Relaxed crystal structures

Hf2RhCu (Fm-3m), relaxed in r2SCAN:
{"group": "Fm-3m", "cell": {"a": 6.485}, "sites": [["Hf", "8c", 0.25, 0.25, 0.25], ["Cu", "4a", 0, 0, 0], ["Rh", "4b", 0.5, 0.5, 0.5]]}

Zr2IrCu (Fm-3m), relaxed in r2SCAN:
{"group": "Fm-3m", "cell": {"a": 6.557}, "sites": [["Zr", "8c", 0.25, 0.25, 0.25], ["Cu", "4a", 0, 0, 0], ["Ir", "4b", 0.5, 0.5, 0.5]]}

Hf2CuZn (Fm-3m), relaxed in r2SCAN:
{"group": "Fm-3m", "cell": {"a": 6.516}, "sites": [["Hf", "8c", 0.25, 0.25, 0.25], ["Cu", "4a", 0, 0, 0], ["Zn", "4b", 0.5, 0.5, 0.5]]}

LuPt2Cu (Fm-3m), relaxed in r2SCAN:
{"group": "Fm-3m", "cell": {"a": 6.423}, "sites": [["Pt", "8c", 0.25, 0.25, 0.25], ["Lu", "4a", 0, 0, 0], ["Cu", "4b", 0.5, 0.5, 0.5]]}
